Relaxed structures: Im-3m Li(110) on R-3 Mo3Te4(10-11)

12 cells of Li(110) on 2 of Mo3Te4(10-11), with [1-10] along [10-1-2]; the film is strained by +0.1% and −1.4% in the plane and +0.7% along its normal. The learned potential PET-MAD placed the film on the substrate, for up to three pairs of terminations. DFT then relaxed up to 6 Å on each side of the interface, with the rest of the substrate held and the rest of the film rigid, and the same atoms of each slab alone.

The interface (Li60Mo24Te32), relaxed in r2SCAN+rVV10:
116
Lattice="6.804 7.1072 0 -7.424 7.1072 0 0 0 38.4" pbc="T T F"
Te 1.166 3.732 7.409
Te 0.857 10.839 7.409
Te -2.287 5.024 8.085
Te -2.597 12.132 8.085
Te -5.303 7.386 8.381
Te 1.811 7.386 8.381
Mo -3.949 9.795 8.415
Mo 3.165 9.795 8.415
Te -1.713 8.436 9.249
Te 5.401 8.436 9.249
Mo -4.618 4.835 9.564
Mo 2.496 4.835 9.564
Mo 1.144 2.504 9.855
Mo 0.835 9.611 9.855
Mo -2.385 3.69 10.477
Mo -2.696 10.797 10.477
Mo -4.072 8.406 10.725
Mo 3.042 8.406 10.725
Te 0.175 4.846 11.023
Te -0.135 11.954 11.023
Te -3.387 5.874 11.868
Te 3.727 5.874 11.868
Mo 2.414 3.473 11.975
Mo 2.104 10.58 11.975
Te 1.057 1.104 12.198
Te 0.747 8.211 12.198
Te -2.3 2.337 12.855
Te -2.61 9.444 12.855
Te 1.37 4.123 14.53
Te 1.06 11.23 14.53
Te -2 5.382 15.171
Te -2.283 12.438 15.166
Te 2.126 7.735 15.521
Mo -3.654 10.085 15.483
Mo 3.465 10.105 15.454
Te -4.998 7.732 15.616
Te -1.083 1.702 16.356
Te -1.426 8.773 16.406
Mo -4.301 5.183 16.619
Mo 2.835 5.202 16.602
Mo 1.474 2.84 16.939
Mo 1.156 9.907 16.889
Mo -2.068 4.03 17.547
Mo -2.406 11.12 17.576
Mo 3.393 8.825 17.801
Mo -3.732 8.847 17.896
Te 0.479 5.289 17.989
Te 0.135 12.287 18.047
Te 4.187 6.316 18.9
Mo 2.731 3.975 18.974
Te -2.953 6.29 18.977
Mo 2.421 10.998 18.959
Te 1.008 8.664 19.387
Te 1.345 1.64 19.526
Te -2.131 2.784 20.076
Li -5.514 6.218 20.201
Te -2.48 10.006 20.304
Li 0.024 4.309 20.417
Li 1.896 6.389 20.467
Li 5.969 7.486 20.641
Li -1.074 7.548 20.686
Li 0.007 10.951 20.734
Li -3.85 7.897 21.196
Li 4.228 5.263 21.446
Li -3.04 4.996 21.475
Li 2.448 9.414 21.587
Li 2.167 3.136 21.786
Li -1.254 2.624 22.461
Li -1.919 9.588 23.185
Li -5.089 5.889 23.546
Li 0.915 7.155 23.534
Li 3.874 7.657 23.849
Li -1.248 12.516 23.833
Li -2.096 6.61 23.891
Li 0.271 4.362 23.953
Li 1.021 10.112 24.027
Li 0.16 1.09 24.064
Li 3.134 4.774 24.104
Li -4.542 8.793 24.189
Li -2.925 3.647 24.267
Li -1.459 2.359 26.424
Li 1.479 2.951 26.424
Li -3.934 4.728 26.424
Li -0.995 5.32 26.424
Li 1.943 5.913 26.424
Li 4.881 6.505 26.424
Li -6.408 7.097 26.424
Li -3.47 7.689 26.424
Li -0.532 8.282 26.424
Li 2.407 8.874 26.424
Li -3.006 10.651 26.424
Li -0.068 11.243 26.424
Li -0.223 1.175 28.853
Li -2.698 3.544 28.853
Li 0.24 4.137 28.853
Li 3.179 4.729 28.853
Li -5.173 5.913 28.853
Li -2.234 6.506 28.853
Li 0.704 7.098 28.853
Li 3.642 7.69 28.853
Li -4.709 8.875 28.853
Li -1.771 9.467 28.853
Li 1.168 10.059 28.853
Li -1.307 12.428 28.853
Li -1.459 2.368 31.229
Li 1.479 2.96 31.229
Li -3.934 4.737 31.229
Li -0.995 5.329 31.229
Li 1.943 5.922 31.229
Li 4.881 6.514 31.229
Li -6.408 7.106 31.229
Li -3.47 7.698 31.229
Li -0.532 8.291 31.229
Li 2.407 8.883 31.229
Li -3.006 10.66 31.229
Li -0.068 11.252 31.229

The strained slab of Im-3m Li(110) alone (Li60), relaxed in r2SCAN+rVV10:
60
Lattice="6.804 7.1072 0 -7.424 7.1072 0 0 0 23.04" pbc="T T F"
Li -1.462 2.349 6.718
Li 1.476 2.942 6.718
Li -3.937 4.719 6.718
Li -0.999 5.311 6.718
Li 1.94 5.903 6.718
Li 4.878 6.495 6.718
Li -6.412 7.088 6.718
Li -3.473 7.68 6.718
Li -0.535 8.272 6.718
Li 2.403 8.864 6.718
Li -3.01 10.641 6.718
Li -0.072 11.233 6.718
Li -0.225 1.159 9.092
Li -2.7 3.528 9.092
Li 0.239 4.12 9.092
Li 3.177 4.712 9.092
Li -5.174 5.897 9.092
Li -2.236 6.489 9.092
Li 0.702 7.081 9.092
Li 3.641 7.673 9.092
Li -4.711 8.858 9.092
Li -1.772 9.45 9.092
Li 1.166 10.043 9.092
Li -1.309 12.412 9.092
Li -1.462 2.34 11.517
Li 1.476 2.932 11.517
Li -3.937 4.709 11.517
Li -0.999 5.301 11.517
Li 1.94 5.893 11.517
Li 4.878 6.486 11.517
Li -6.412 7.078 11.517
Li -3.473 7.67 11.517
Li -0.535 8.262 11.517
Li 2.403 8.855 11.517
Li -3.009 10.632 11.517
Li -0.071 11.224 11.517
Li -0.227 1.156 13.946
Li -2.701 3.525 13.946
Li 0.237 4.117 13.946
Li 3.175 4.71 13.946
Li -5.176 5.894 13.946
Li -2.237 6.486 13.946
Li 0.701 7.079 13.946
Li 3.639 7.671 13.946
Li -4.712 8.855 13.946
Li -1.774 9.448 13.946
Li 1.165 10.04 13.946
Li -1.31 12.409 13.946
Li -1.462 2.349 16.322
Li 1.476 2.941 16.322
Li -3.937 4.718 16.322
Li -0.998 5.31 16.322
Li 1.94 5.902 16.322
Li 4.878 6.495 16.322
Li -6.411 7.087 16.322
Li -3.473 7.679 16.322
Li -0.535 8.271 16.322
Li 2.404 8.864 16.322
Li -3.009 10.64 16.322
Li -0.071 11.233 16.322
